Relaxed point defects in Sr6Cd2As2S5 (R-3m)

Each is one defect in a periodic cell, named by the atoms that it adds and removes. Nearby atoms may have rearranged, and its site needn't be the most stable one. Unless it was free, the lattice is the bulk crystal's, which may come from another functional.

One S vacancy (As14Cd14S34Sr42), relaxed in r2SCAN+rVV10:
104
Lattice="8.6623 7.5018 0 -19.4902 -3.7509 0 -4.3311 -2.5006 24.6583" pbc="T T T"
Cd -17.325 -2.501 0.966
Cd -12.991 -2.501 0.966
Cd -6.496 1.25 0.967
Cd -10.827 1.251 0.967
Cd -2.165 1.251 0.967
Cd 0 5.002 0.968
Cd 4.332 5.003 0.966
As -15.159 -1.25 1.888
As -6.498 -1.251 1.891
As -10.828 -1.248 1.891
As -8.661 2.5 1.89
As -4.331 2.499 1.89
As -0.001 2.502 1.89
As 6.498 6.252 1.89
Sr -19.489 -3.75 3.779
Sr -12.994 0.001 3.779
Sr -8.662 0 3.78
Sr -4.331 -0.001 3.779
Sr 2.166 3.75 3.779
Sr -6.496 3.752 3.779
Sr -2.166 3.752 3.779
S -17.324 -2.501 5.489
S -12.993 -2.5 5.489
S -10.828 1.251 5.488
S -6.496 1.25 5.488
S -2.165 1.25 5.487
S 0 5.001 5.488
S 4.331 5.001 5.489
Sr -15.159 -1.25 7.197
Sr -10.828 -1.25 7.197
Sr -6.497 -1.251 7.197
Sr -8.662 2.5 7.197
Sr -4.331 2.5 7.196
Sr 0 2.5 7.196
Sr 6.497 6.252 7.196
S -19.49 -3.751 8.908
S -12.993 0 8.909
S -8.662 0 8.909
S -4.331 0 8.908
S -6.497 3.75 8.909
S -2.165 3.751 8.908
S 2.166 3.751 8.909
Sr -17.325 -2.501 10.617
Sr -12.993 -2.501 10.615
Sr -10.828 1.251 10.617
Sr -6.497 1.25 10.617
Sr -2.165 1.25 10.617
Sr 0 5.001 10.617
Sr 4.331 5.001 10.617
S -15.159 -1.25 12.328
S -10.828 -1.251 12.329
S -6.497 -1.25 12.33
S -2.166 -1.25 12.33
S -8.662 2.5 12.33
S -4.331 2.5 12.329
S 0 2.501 12.33
Sr -19.49 -3.751 14.042
Sr -15.158 -3.749 14.037
Sr -12.992 -0.002 14.037
Sr -8.663 -0.001 14.036
Sr -4.331 0.001 14.036
Sr -2.168 3.751 14.037
Sr 2.167 3.75 14.036
S -12.993 -2.501 15.747
S -17.326 -2.502 15.755
S -8.662 -2.503 15.752
S -10.829 1.252 15.754
S -6.499 1.252 15.751
S -2.164 1.25 15.754
S 4.334 5.002 15.751
Sr -21.673 -5.01 17.457
Sr -15.159 -1.254 17.464
Sr -6.497 -1.25 17.465
Sr -10.831 -1.248 17.464
Sr -8.646 2.49 17.457
Sr -4.328 2.503 17.464
Sr 0.001 2.52 17.457
S -15.153 -3.751 19.173
S -12.997 -0.004 19.173
S -8.661 -0.009 19.172
S -4.339 0.004 19.172
S -2.169 3.756 19.173
S 2.173 3.755 19.172
Sr -17.304 -2.489 20.895
Sr -12.994 -2.501 20.886
Sr -8.659 -2.509 20.883
Sr -10.828 1.227 20.895
Sr -6.506 1.252 20.883
Sr -2.186 1.262 20.896
Sr 4.336 5.008 20.884
As -21.652 -4.999 22.769
As -10.827 -1.251 22.777
As -15.16 -1.248 22.776
As -6.497 -1.25 22.776
As -8.667 2.503 22.77
As -4.333 2.5 22.777
As -0.001 2.495 22.77
Cd -19.491 -3.751 23.693
Cd -15.163 -3.753 23.7
Cd -12.995 0.004 23.699
Cd -8.662 0.004 23.699
Cd -4.33 -0.004 23.699
Cd -2.163 3.749 23.7
Cd 2.16 3.75 23.699
